Relaxed structures from a DFT study of the etch step (*N)2(*NH)HfF + HF(g) + H2O(g) → (*N)2HfF2···*NH2 + H2O(g) (HF adding across the Hf-N back bond (to *NH), with H2O as the proton's relay; Hf in place of the reacting Si atom; the site also has a dative bond to *NH) on β-Si3N4(0001) with 6.0 NH2 and 6.0 NH per nm²

They can include metastable forms, forms that only their symmetry keeps from distorting, and reference structures, such as a clean host or a free molecule. Many lattices were held, and may come from another functional. Learned potentials proposed many of the starting structures, and made any amorphous part.

A slab (2 F, 44 H, 1 Hf, 68 N and 44 Si atoms), relaxed in r2SCAN+rVV10 with the first 60 atoms held:
159
Lattice="13.1581 0 0 -6.5791 11.3953 0 0 0 25" pbc="T T F"
H 10.907 0.976 6
H 6.859 1.361 6
H 1.971 1.461 6
H 4.328 4.775 6
H 0.28 5.159 6
H 8.55 5.26 6
H -2.251 8.573 6
H 6.859 8.958 6
H 1.971 9.058 6
H 4.546 1.866 6.36
H -0.657 2.727 6.36
H 9.269 3.005 6.359
H -2.033 5.664 6.36
H 5.922 6.525 6.36
H 2.689 6.803 6.359
H 4.546 9.463 6.36
H -0.657 10.323 6.36
H -3.89 10.602 6.359
N 8.772 0 7.197
Si 10.487 0.212 7.197
Si 7.731 1.379 7.197
Si 1.52 2.207 7.197
N -0.203 2.392 7.197
N 4.609 2.426 7.197
N 8.752 2.779 7.197
N 2.193 3.798 7.197
Si 3.908 4.011 7.197
Si 1.152 5.177 7.197
Si 8.099 6.006 7.197
N -1.97 6.225 7.197
N 6.376 6.191 7.197
N 2.173 6.577 7.197
N -4.386 7.597 7.197
Si -2.672 7.809 7.197
Si 7.731 8.975 7.197
Si 1.52 9.804 7.197
N -0.203 9.989 7.197
N 4.609 10.023 7.197
N -4.406 10.375 7.197
N 4.386 0 8.649
N 10.985 1.02 8.649
N 1.97 1.372 8.649
N 6.783 1.406 8.649
Si 5.059 1.591 8.649
Si -1.152 2.42 8.649
Si 9.251 3.586 8.649
N -2.193 3.799 8.649
N 4.406 4.818 8.649
N 0.203 5.205 8.649
N 8.549 5.171 8.649
Si -1.52 5.389 8.649
Si 5.427 6.218 8.649
Si 2.672 7.384 8.649
N 4.386 7.597 8.649
N -2.173 8.617 8.649
N 1.97 8.969 8.649
N 6.782 9.003 8.649
Si 5.059 9.188 8.649
Si -1.152 10.017 8.649
Si -3.908 11.183 8.649
N 8.778 0.008 10.135
Si 10.499 0.203 10.11
Si 7.736 1.394 10.103
Si 1.513 2.192 10.127
N -0.224 2.408 10.108
N 4.618 2.416 10.091
N 8.751 2.802 10.099
N 2.193 3.791 10.144
Si 3.909 4.001 10.108
Si 1.159 5.179 10.111
Si 8.075 6.003 10.099
N -1.947 6.224 10.091
N 6.352 6.185 10.098
N 2.176 6.589 10.096
N 8.769 7.583 10.127
Si -2.67 7.8 10.097
Si 7.74 8.97 10.096
Si 1.515 9.807 10.1
N -0.207 9.983 10.086
N 4.621 10.015 10.095
N -4.356 10.327 10.065
N 1.943 1.287 11.496
Si 5.069 1.579 11.54
Si -1.204 2.44 11.531
N -2.175 8.61 11.547
Si -1.145 9.994 11.543
Si -3.877 11.169 11.489
N 10.997 1.003 11.584
N 6.793 1.432 11.559
Si 9.225 3.63 11.554
N 10.938 3.831 11.614
N 4.391 4.799 11.572
N 0.223 5.19 11.579
N 8.515 5.199 11.566
Si -1.498 5.406 11.553
Si 5.405 6.201 11.561
Si 2.671 7.403 11.553
N 4.391 7.602 11.633
N 1.956 8.976 11.554
N 6.814 9.059 11.562
Si 5.088 9.185 11.551
N -2.167 11.378 11.613
N 4.479 2.422 12.898
N 8.747 2.741 12.938
N -2.035 6.27 12.926
N 6.42 6.262 12.935
N 2.186 6.532 12.939
N -0.156 10.001 12.933
N 4.573 10.043 12.93
Si 10.456 0.192 13.038
Si 7.719 1.374 13.02
N -0.309 2.495 13.042
Si 3.865 4.022 13.048
Si 8.112 6.075 13.011
Si -2.678 7.85 13.018
Si 7.729 9.05 13.04
Si 1.537 9.799 13.021
N -4.405 10.464 12.984
Si 1.176 5.155 13.05
N 8.751 0.005 13.166
N -4.387 7.671 13.167
N 2.18 3.795 13.316
H -0.373 3.444 13.441
Hf 1.768 1.743 13.517
H -2.445 5.639 13.615
H 2.943 6.501 13.623
H 6.064 6.934 13.616
H -3.629 10.347 13.644
H -0.528 10.652 13.623
H 4.476 1.863 13.747
H -0.921 1.995 13.701
H 9.458 2.796 13.661
H 4.239 9.407 13.652
N 6.739 1.333 14.437
N 4.421 4.876 14.437
N 0.106 5.124 14.407
N 8.675 5.244 14.423
N -2.241 8.747 14.421
N 2.1 8.986 14.43
N 10.935 0.963 14.508
H 5.402 5.103 14.522
H -0.565 5.87 14.521
N 6.741 8.963 14.45
H 8.302 4.319 14.587
H 1.794 8.038 14.597
H -1.266 8.931 14.607
H 6.197 9.795 14.644
H 6.179 2.131 14.704
F 0.554 0.835 14.818
H 11.832 0.734 14.931
F 3.123 1.355 14.916
H 10.22 1.084 15.21
H 7.143 0.891 15.25
H 4.02 4.56 15.31
H 0.53 4.847 15.282
H 8.643 5.797 15.27
H -2.751 8.523 15.264
H 7.286 8.733 15.273
H 2.124 9.534 15.279
